Relaxed crystal structures

LiGaAs4 (P41), relaxed in r2SCANh:
{"group": "P4_1", "cell": {"a": 5.414, "c": 19.368}, "sites": [["Li", "4a", 0.1147, 0.1522, 0.0504], ["Ga", "4a", 0.6381, 0.6908, 0.9513], ["As", "4a", -0.0462, 0.475, 0.1298], ["As", "4a", 0.794, 0.8251, 0.0654], ["As", "4a", 0.9885, 0.5531, 0.8765], ["As", "4a", 0.309, 0.3678, 0.9517]]}

GaSi4As (P212121), relaxed in r2SCANh:
{"group": "P2_12_12_1", "cell": {"a": 5.264, "b": 5.241, "c": 18.748}, "sites": [["Ga", "4a", 0.4122, 0.6478, 0.1721], ["As", "4a", 0.2462, 0.9848, 0.2502], ["Si", "4a", 0.0838, 0.3192, 0.1776], ["Si", "4a", 0.9156, 0.1564, 0.0697], ["Si", "4a", 0.2589, 0.0018, 1.0002], ["Si", "4a", 0.5948, 0.8363, 0.0679]]}

Si (P42/ncm), relaxed in r2SCANh:
{"group": "P4_2/ncm", "origin": 2, "cell": {"a": 5.195, "c": 9.233}, "sites": [["Si", "4b", 0.75, 0.25, 0.75], ["Si", "8i", 0.0864, 0.0864, 0.1077]]}

Ga5Si2As5 (P-421c), relaxed in r2SCANh:
{"group": "P-42_1c", "cell": {"a": 7.598, "c": 9.568}, "sites": [["Ga", "2a", 0, 0, 0], ["As", "2b", 0, 0, 0.5], ["Si", "4d", 0, 0.5, -0.0059], ["As", "8e", 0.2552, 0.0821, 0.1464], ["Ga", "8e", 0.2548, 0.9113, 0.3667]]}

GaGeAs (P41212), relaxed in r2SCANh:
{"group": "P4_12_12", "cell": {"a": 5.391, "c": 19.397}, "sites": [["Ga", "8b", 0.1577, 0.6531, 0.0524], ["As", "8b", 0.9993, 0.9936, 0.1252], ["Ge", "8b", 0.8345, 0.3293, 0.053]]}

Ga2Te (P42/ncm), relaxed in r2SCANh:
{"group": "P4_2/ncm", "origin": 2, "cell": {"a": 5.791, "c": 10.147}, "sites": [["Te", "4b", 0.75, 0.25, 0.75], ["Ga", "8i", 0.0994, 0.0994, 0.0905]]}

Ga2Te (P41212), relaxed in r2SCANh:
{"group": "P4_12_12", "cell": {"a": 5.864, "c": 20.468}, "sites": [["Te", "8b", 0.1558, 0.6824, 0.0537], ["Ga", "8b", -0.012, 1.0307, 0.128], ["Ga", "8b", 0.8177, 0.3347, 0.063]]}

GaSiAs (P212121), relaxed in r2SCANh:
{"group": "P2_12_12_1", "cell": {"a": 5.856, "b": 5.748, "c": 7.152}, "sites": [["As", "4a", 0.3445, 0.0851, 0.8731], ["Ga", "4a", 0.4211, 0.3946, 0.1198], ["Si", "4a", 0.6306, 0.1703, 0.6427]]}

GaSiAs (P212121), relaxed in r2SCANh:
{"group": "P2_12_12_1", "cell": {"a": 5.92, "b": 5.945, "c": 6.762}, "sites": [["Ga", "4a", 0.3283, 0.0729, 0.8723], ["As", "4a", 0.4048, 0.3777, 0.1178], ["Si", "4a", 0.6173, 0.1668, 0.6291]]}

GaGeSi3As (P212121), relaxed in r2SCANh:
{"group": "P2_12_12_1", "cell": {"a": 5.299, "b": 5.273, "c": 18.83}, "sites": [["Ga", "4a", 0.4117, 0.6459, 0.1729], ["As", "4a", 0.2457, 0.9834, 0.2502], ["Si", "4a", 0.084, 0.3183, 0.1781], ["Si", "4a", 0.9132, 0.1538, 0.0714], ["Ge", "4a", 0.2587, 0.0022, 0.0003], ["Si", "4a", 0.5953, 0.8367, 0.07]]}

GaGe2Si2As (P212121), relaxed in r2SCANh:
{"group": "P2_12_12_1", "cell": {"a": 5.321, "b": 5.3, "c": 19.044}, "sites": [["Ga", "4a", 0.4101, 0.6458, 0.1746], ["As", "4a", 0.2451, 0.9853, 0.2502], ["Si", "4a", 0.0849, 0.3205, 0.1795], ["Ge", "4a", 0.9178, 0.1607, 0.0706], ["Si", "4a", 0.2572, 0.0005, 0.0002], ["Ge", "4a", 0.5885, 0.8321, 0.0695]]}

GaSiSb (P41212), relaxed in r2SCANh:
{"group": "P4_12_12", "cell": {"a": 5.616, "c": 19.845}, "sites": [["Ga", "8b", 0.147, 0.6451, 0.0448], ["Sb", "8b", 1.0016, 0.995, 0.1251], ["Si", "8b", 0.838, 0.3353, 0.0506]]}

GaSiAs (P41212), relaxed in r2SCANh:
{"group": "P4_12_12", "cell": {"a": 5.312, "c": 19.1}, "sites": [["Ga", "8b", 0.1532, 0.6484, 0.0491], ["As", "8b", 0.9989, 0.9937, 0.1251], ["Si", "8b", 0.8308, 0.3258, 0.0556]]}
